Relaxed surfaces of Pt2BrCl3 (Cmc21)

Miller indices refer to the conventional cell with roughly a = 7.7 Å, b = 12.2 Å, c = 7.5 Å. A slab's termination, or an adsorbate's site, needn't be the most stable one. Unless it was free, the lattice is the bulk crystal's, which may come from another functional.

A (010) slab (4 Br, 12 Cl and 8 Pt atoms), relaxed in r2SCAN:
24
Lattice="7.5438 0 0 0 7.4535 0 0 0 22.7894" pbc="T T F"
Cl 5.65 1.897 7.112
Cl 5.65 5.557 7.112
Br 0.842 0 7.162
Cl 2.979 3.727 7.264
Pt 0 1.902 8.429
Pt 0 5.552 8.429
Pt 3.775 1.901 8.454
Pt 3.775 5.553 8.454
Cl 6.746 3.727 9.615
Br 4.62 0 9.716
Cl 1.878 1.893 9.772
Cl 1.878 5.561 9.772
Cl 5.65 1.834 13.017
Cl 5.65 5.619 13.017
Br 0.849 3.727 13.074
Cl 2.974 0 13.175
Pt 0.003 1.826 14.336
Pt 0.003 5.628 14.336
Pt 3.772 1.825 14.36
Pt 3.772 5.628 14.36
Cl 6.75 0 15.526
Br 4.614 3.727 15.628
Cl 1.878 1.83 15.677
Cl 1.878 5.624 15.677
